Relaxed surfaces of Pd3Tl (P63/mmc)

Miller indices refer to the conventional cell with roughly a = 5.7 Å, c = 4.7 Å. A slab's termination, or an adsorbate's site, needn't be the most stable one. Unless it was free, the lattice is the bulk crystal's, which may come from another functional.

A (10-10) slab (12 Pd and 4 Tl atoms), relaxed in RPBE:
16
Lattice="4.7052 0 0 0 5.8827 0 0 0 22.891" pbc="T T F"
Tl 1.176 2.941 7.154
Pd 1.176 0 7.412
Pd 3.529 1.441 8.069
Pd 3.529 4.441 8.069
Pd 1.176 1.461 9.771
Pd 1.176 4.422 9.771
Pd 3.529 0 10.562
Tl 3.529 2.941 10.578
Tl 1.176 0 12.313
Pd 1.176 2.941 12.329
Pd 3.529 1.48 13.12
Pd 3.529 4.402 13.12
Pd 1.176 1.5 14.822
Pd 1.176 4.383 14.822
Pd 3.529 2.941 15.479
Tl 3.529 0 15.737

A (10-10) slab with O added as an adsorbate (1 O, 24 Pd and 8 Tl atoms), relaxed in RPBE with the first 16 atoms held:
33
Lattice="4.7052 5.8827 0 -4.7052 5.8827 0 0 0 22.891" pbc="T T F"
Tl 1.176 2.941 5.904
Tl 1.176 8.824 5.904
Pd -3.529 5.883 6.162
Pd 1.176 5.883 6.162
Pd -1.176 4.441 6.819
Pd 3.529 4.441 6.819
Pd -1.176 7.324 6.819
Pd 3.529 7.324 6.819
Pd -3.529 4.422 8.521
Pd 1.176 4.422 8.521
Pd -3.529 7.344 8.521
Pd 1.176 7.344 8.521
Tl -1.176 2.941 9.328
Pd -1.176 5.883 9.312
Pd 3.529 5.883 9.312
Tl -1.176 8.824 9.328
Pd 1.179 2.947 11.071
Tl -3.522 5.876 11.057
Tl 1.158 5.88 11.051
Pd 1.183 8.844 11.065
Pd -1.171 1.49 11.854
Pd -1.179 4.409 11.909
Pd -1.18 7.372 11.881
Pd -1.163 10.282 11.875
Pd -3.531 7.327 13.539
Pd 1.196 7.363 13.515
Pd 1.147 4.37 13.565
Pd 1.084 10.231 13.615
Pd -1.103 2.828 14.256
Pd -1.255 8.839 14.255
Tl 3.484 5.853 14.475
Tl -1.005 6.051 14.689
O -2.297 4.17 15.152

A (10-10) slab with O added as an adsorbate (1 O, 24 Pd and 8 Tl atoms), relaxed in RPBE with the first 16 atoms held:
33
Lattice="4.7052 5.8827 0 -4.7052 5.8827 0 0 0 22.891" pbc="T T F"
Tl 1.176 2.941 5.904
Tl 1.176 8.824 5.904
Pd -3.529 5.883 6.162
Pd 1.176 5.883 6.162
Pd -1.176 4.441 6.819
Pd 3.529 4.441 6.819
Pd -1.176 7.324 6.819
Pd 3.529 7.324 6.819
Pd -3.529 4.422 8.521
Pd 1.176 4.422 8.521
Pd -3.529 7.344 8.521
Pd 1.176 7.344 8.521
Tl -1.176 2.941 9.328
Pd -1.176 5.883 9.312
Pd 3.529 5.883 9.312
Tl -1.176 8.824 9.328
Pd 1.175 2.941 11.069
Tl -3.527 5.889 11.054
Tl 1.178 5.876 11.054
Pd 1.175 8.824 11.067
Pd -1.169 1.482 11.882
Pd -1.169 4.401 11.882
Pd -1.177 7.36 11.858
Pd -1.177 10.288 11.858
Pd 1.182 7.37 13.537
Pd 1.182 10.278 13.537
Pd 1.225 4.386 13.613
Pd -3.48 7.38 13.613
Pd -1.084 8.824 14.221
Pd -1.268 2.941 14.271
Tl 3.524 5.846 14.527
Tl -1.181 5.919 14.527
O 0.652 2.941 14.973

A (10-10) slab with OH added as an adsorbate (1 H, 1 O, 24 Pd and 8 Tl atoms), relaxed in RPBE with the first 16 atoms held:
34
Lattice="4.7052 5.8827 0 -4.7052 5.8827 0 0 0 22.891" pbc="T T F"
Tl 1.176 2.941 5.904
Tl 1.176 8.824 5.904
Pd -3.529 5.883 6.162
Pd 1.176 5.883 6.162
Pd -1.176 4.441 6.819
Pd 3.529 4.441 6.819
Pd -1.176 7.324 6.819
Pd 3.529 7.324 6.819
Pd -3.529 4.422 8.521
Pd 1.176 4.422 8.521
Pd -3.529 7.344 8.521
Pd 1.176 7.344 8.521
Tl -1.176 2.941 9.328
Pd -1.176 5.883 9.312
Pd 3.529 5.883 9.312
Tl -1.176 8.824 9.328
Pd 1.194 2.949 11.065
Tl -3.528 5.883 11.06
Tl 1.177 5.881 11.061
Pd 1.161 8.828 11.064
Pd -1.172 1.478 11.853
Pd -1.177 4.396 11.863
Pd -1.175 7.36 11.926
Pd -1.174 10.242 11.929
Pd 1.185 1.534 13.542
Pd 1.167 7.41 13.54
Pd -3.517 4.419 13.56
Pd 1.157 4.426 13.569
Pd -1.181 2.941 14.225
Pd -1.181 8.914 14.312
Tl 3.528 5.93 14.491
Tl -1.171 5.82 14.595
O -1.233 7.742 16.114
H -2.124 7.834 16.498

A (10-10) slab with OH added as an adsorbate (1 H, 1 O, 24 Pd and 8 Tl atoms), relaxed in RPBE with the first 16 atoms held:
34
Lattice="4.7052 5.8827 0 -4.7052 5.8827 0 0 0 22.891" pbc="T T F"
Tl 1.176 2.941 5.904
Tl 1.176 8.824 5.904
Pd -3.529 5.883 6.162
Pd 1.176 5.883 6.162
Pd -1.176 4.441 6.819
Pd 3.529 4.441 6.819
Pd -1.176 7.324 6.819
Pd 3.529 7.324 6.819
Pd -3.529 4.422 8.521
Pd 1.176 4.422 8.521
Pd -3.529 7.344 8.521
Pd 1.176 7.344 8.521
Tl -1.176 2.941 9.328
Pd -1.176 5.883 9.312
Pd 3.529 5.883 9.312
Tl -1.176 8.824 9.328
Tl 1.174 5.871 11.045
Pd 1.178 2.952 11.058
Tl -3.519 5.864 11.087
Pd 1.185 8.844 11.058
Pd -1.174 7.371 11.847
Pd -1.158 1.501 11.878
Pd -1.187 4.383 11.936
Pd -1.153 10.288 11.885
Pd 1.156 1.509 13.537
Pd 1.184 7.366 13.485
Pd 1.153 4.381 13.553
Pd 1.112 10.212 13.672
Pd -1.248 8.81 14.232
Pd -1.134 2.828 14.361
Tl 3.501 5.86 14.49
Tl -1.105 5.957 14.48
O -2.643 3.776 15.608
H 1.488 8.965 15.981

A (10-10) slab with OH added as an adsorbate (1 H, 1 O, 24 Pd and 8 Tl atoms), relaxed in RPBE with the first 16 atoms held:
34
Lattice="4.7052 5.8827 0 -4.7052 5.8827 0 0 0 22.891" pbc="T T F"
Tl 1.176 2.941 5.904
Tl 1.176 8.824 5.904
Pd -3.529 5.883 6.162
Pd 1.176 5.883 6.162
Pd -1.176 4.441 6.819
Pd 3.529 4.441 6.819
Pd -1.176 7.324 6.819
Pd 3.529 7.324 6.819
Pd -3.529 4.422 8.521
Pd 1.176 4.422 8.521
Pd -3.529 7.344 8.521
Pd 1.176 7.344 8.521
Tl -1.176 2.941 9.328
Pd -1.176 5.883 9.312
Pd 3.529 5.883 9.312
Tl -1.176 8.824 9.328
Tl 1.176 5.885 11.049
Pd 1.176 2.916 11.116
Tl -3.529 5.898 11.067
Pd 1.176 8.822 11.054
Pd -1.169 4.409 11.866
Pd 3.521 4.409 11.866
Pd -1.17 7.356 11.882
Pd 3.523 7.356 11.882
Pd 1.176 10.25 13.5
Pd 1.176 1.594 13.596
Pd 1.176 4.44 13.565
Pd 1.176 7.379 13.562
Pd -1.202 2.982 14.216
Pd -1.151 8.865 14.216
Tl -1.16 5.887 14.608
Tl 3.513 5.887 14.608
O -3.529 6.744 15.678
H 1.176 1.674 16.217
